Relaxed point defects in ZnH2C4O4 (C2/c)

Each is one defect in a periodic cell, named by the atoms that it adds and removes. Nearby atoms may have rearranged, and its site needn't be the most stable one. Unless it was free, the lattice is the bulk crystal's, which may come from another functional.

Tl in place of one Zn atom (C32H16O32TlZn7, charge +1), loosely relaxed in HSE06:
88
Lattice="8.2414 -5.2958 -0.0401 8.2414 5.2958 -0.0401 -2.8073 0 10.9984" pbc="T T T"
H 8.881 -3.822 0.208
H 4.723 -1.03 0.228
C 5.7 -1.488 0.27
C 13.882 -1.523 0.334
H 12.924 -1.02 0.284
C 1.625 1.03 0.317
C 9.778 1.119 0.349
H 8.816 1.614 0.31
O 7.017 -3.221 1.114
C 5.899 -2.603 1.205
C 1.835 -0.091 1.247
O 2.926 -0.697 1.266
O 11.022 -0.65 1.279
C 9.929 -0.017 1.284
O 6.872 2.015 1.324
C 5.773 2.63 1.313
O 0.891 -0.464 2.042
O 8.973 -0.33 2.05
O 5.032 -2.937 2.051
O 4.801 2.309 2.059
Tl 7.538 -4.541 2.709
Zn 3.502 -1.891 2.748
Zn 11.578 -1.89 2.669
Zn 7.54 0.807 2.708
O 10.045 -2.938 3.365
O 14.189 -0.463 3.371
O 6.107 -0.331 3.367
O 10.278 2.31 3.357
O 4.057 -0.649 4.136
C 5.15 -0.016 4.131
O 8.206 2.016 4.091
C 9.305 2.632 4.103
C 9.179 -2.604 4.212
O 12.152 -0.697 4.151
C 13.244 -0.092 4.165
O 8.062 -3.224 4.302
C 1.197 -1.521 5.082
C 9.379 -1.489 5.146
H 2.154 -1.019 5.132
C 13.451 1.03 5.097
C 5.301 1.119 5.068
H 6.263 1.614 5.106
H 6.193 -3.818 5.201
H 10.356 -1.031 5.188
H 7.392 -1.517 5.827
H 3.333 1.037 5.796
H 11.472 1.067 5.803
C 4.293 1.535 5.829
C 12.46 1.508 5.845
H 7.468 3.663 5.768
C 8.421 4.176 5.803
C 8.365 -1.046 5.883
C 4.425 -2.657 6.83
O 5.533 -2.055 6.795
C 0.317 0.01 6.798
C 8.529 0.075 6.838
O 1.395 0.666 6.771
O 9.612 0.719 6.805
C 4.443 2.672 6.768
O 5.538 3.3 6.765
O 3.48 2.987 7.524
O 3.495 -2.338 7.621
O -0.632 0.285 7.584
O 7.591 0.341 7.638
Zn 6.134 -0.824 8.207
Zn 2.017 1.881 8.169
Zn 10.253 1.879 8.245
Zn 6.136 4.481 8.207
O 8.774 -2.337 8.793
O 4.678 0.343 8.775
O 12.902 0.284 8.83
O 8.789 2.986 8.889
C 7.844 -2.654 9.585
O 6.737 -2.053 9.62
C 11.954 0.009 9.616
C 3.741 0.079 9.577
O 2.658 0.723 9.611
O 10.876 0.666 9.645
C 7.828 2.673 9.647
O 6.734 3.302 9.651
C 3.905 -1.043 10.531
H 4.879 -1.513 10.587
H 8.939 1.038 10.62
H 0.8 1.076 10.62
C -0.19 1.512 10.573
C 7.978 1.536 10.586
H 4.804 3.662 10.646
C 3.85 4.175 10.612

Tl in place of one Zn atom (C32H16O32TlZn7, atomic moments summing to 0.9 μB), relaxed in HSE06:
88
Lattice="8.2414 -5.2958 -0.0401 8.2414 5.2958 -0.0401 -2.8073 0 10.9984" pbc="T T T"
H 8.904 -4.024 0.038
H 4.759 -1.023 0.233
C 1.689 0.957 0.221
C 5.728 -1.5 0.26
C 13.847 -1.507 0.345
H 12.906 -0.974 0.328
C 9.785 1.155 0.38
H 8.851 1.701 0.4
O 6.976 -3.325 1.005
C 1.937 -0.192 1.124
C 5.916 -2.663 1.155
O 10.986 -0.675 1.256
O 3.128 -0.58 1.295
C 9.921 0 1.297
O 6.836 2.041 1.348
C 5.733 2.655 1.335
O 0.964 -0.758 1.691
O 5.035 -2.966 2.019
O 8.972 -0.286 2.081
O 4.758 2.339 2.074
Tl 7.564 -4.774 2.709
Zn 3.575 -1.867 2.724
Zn 11.513 -1.884 2.715
Zn 7.546 0.861 2.724
O 10.046 -2.971 3.424
O 6.128 -0.289 3.381
O 10.332 2.356 3.373
O 14.113 -0.715 3.662
O 11.965 -0.604 4.146
O 8.248 2.062 4.088
C 9.353 2.673 4.105
O 4.104 -0.669 4.188
C 5.172 0.001 4.155
C 9.163 -2.65 4.279
C 13.147 -0.174 4.264
O 8.099 -3.305 4.428
C 1.235 -1.487 5.093
H 2.176 -0.954 5.114
C 13.394 0.991 5.146
C 5.306 1.157 5.07
H 6.242 1.701 5.056
H 6.16 -3.911 5.232
C 9.345 -1.48 5.165
H 10.306 -0.987 5.17
H 11.418 1.118 5.824
H 7.529 3.637 5.826
C 8.471 4.169 5.849
H 7.385 -1.552 5.895
C 8.34 -1.044 5.915
H 3.378 0.992 5.889
C 4.316 1.531 5.875
C 12.418 1.528 5.869
C 4.403 -2.641 6.843
O 5.515 -2.048 6.81
C 0.352 0.004 6.842
C 8.495 0.101 6.833
O 1.441 0.641 6.848
O 9.567 0.762 6.785
C 4.456 2.682 6.795
O 5.547 3.316 6.791
O 3.488 3.005 7.541
O 3.479 -2.305 7.64
O -0.617 0.3 7.597
O 7.556 0.376 7.635
Zn 6.13 -0.818 8.209
Zn 2.034 1.903 8.216
Zn 10.245 1.893 8.228
Zn 6.141 4.514 8.218
O 8.806 -2.283 8.798
O 12.893 0.288 8.847
O 4.702 0.367 8.794
O 8.793 2.997 8.898
C 7.881 -2.611 9.597
O 6.762 -2.032 9.613
C 11.919 -0.018 9.592
C 3.769 0.093 9.602
O 10.826 0.611 9.579
O 2.695 0.751 9.648
C 7.823 2.674 9.641
O 6.73 3.304 9.64
C 3.933 -1.045 10.53
H 4.899 -1.531 10.57
H 8.901 0.986 10.551
C 7.963 1.526 10.566
C -0.126 1.578 10.593
H 4.744 3.614 10.605
C 3.802 4.146 10.583
H 0.894 1.242 10.725

Tl in place of one Zn atom (C32H16O32TlZn7, charge -1), loosely relaxed in HSE06:
88
Lattice="8.2414 -5.2958 -0.0401 8.2414 5.2958 -0.0401 -2.8073 0 10.9984" pbc="T T T"
C 1.786 0.981 0.12
C 5.704 -1.538 0.319
H 4.752 -1.026 0.314
C 9.732 1.018 0.296
H 8.801 1.567 0.307
C 13.891 -1.494 0.391
H 12.981 -0.91 0.441
O 9.517 4.123 0.82
C 2.101 -0.252 0.884
O 6.882 -3.425 1.082
C 5.853 -2.741 1.189
O 10.959 -0.763 1.234
C 9.899 -0.083 1.27
O 6.856 2.01 1.351
C 5.785 2.681 1.393
O 3.214 -0.286 1.516
O 4.892 -3.028 1.986
O 8.978 -0.318 2.104
O 4.853 2.432 2.203
Zn 3.529 -1.839 2.674
Zn 7.533 0.811 2.734
Zn 11.564 -1.81 2.804
Tl -0.332 0.183 2.772
O 10.211 2.44 3.287
O 6.086 -0.316 3.372
O 10.169 -2.928 3.551
O 14.149 -0.69 3.942
O 11.956 -0.343 4.033
O 8.219 1.981 4.147
C 9.289 2.655 4.117
O 4.105 -0.764 4.247
C 5.143 -0.055 4.173
C 9.205 -2.579 4.321
C 13.163 -0.027 4.302
O 8.151 -3.226 4.429
H 6.168 1.701 5.02
C 1.187 -1.536 5.14
H 2.107 -0.968 5.113
H 10.306 -0.831 5.137
C 5.254 1.123 5.064
C 5.145 -4.115 5.176
H 6.145 -3.699 5.183
C 9.366 -1.364 5.161
C 4.177 -3.623 5.941
H 7.432 -1.5 5.942
C 8.368 -0.957 5.935
H 3.341 0.923 5.908
H 11.434 1.227 5.886
C 4.263 1.487 5.87
H 7.528 3.517 5.962
C 8.455 4.073 5.953
O 5.44 3.345 6.694
O 5.497 -1.892 6.839
C 8.506 0.191 6.843
O 9.582 0.847 6.826
C 4.381 2.667 6.753
C 4.402 -2.516 6.882
C 0.329 -0.066 6.909
O 1.414 0.577 6.907
O 3.429 2.972 7.529
O -0.648 0.253 7.647
O 7.55 0.484 7.622
O 3.496 -2.219 7.72
Zn 6.135 -0.698 8.241
Zn 2.005 1.868 8.246
Zn 6.092 4.45 8.174
Zn 10.283 1.949 8.285
O 8.828 -2.206 8.755
O 12.897 0.26 8.845
O 4.675 0.4 8.889
O 8.796 2.988 8.985
O 6.605 2.97 9.33
C 7.753 2.505 9.527
C 7.923 -2.493 9.596
O 6.804 -1.915 9.613
C 11.921 -0.049 9.589
O 10.835 0.592 9.58
C 3.732 0.063 9.661
O 2.633 0.687 9.676
H 8.847 0.848 10.47
C 7.898 1.366 10.46
H 4.724 3.536 10.53
C 8.187 -3.565 10.567
H 4.857 -1.593 10.58
C 3.898 -1.09 10.569
C 3.802 4.1 10.558
H 0.977 1.471 10.796
H 6.177 -4.108 10.872
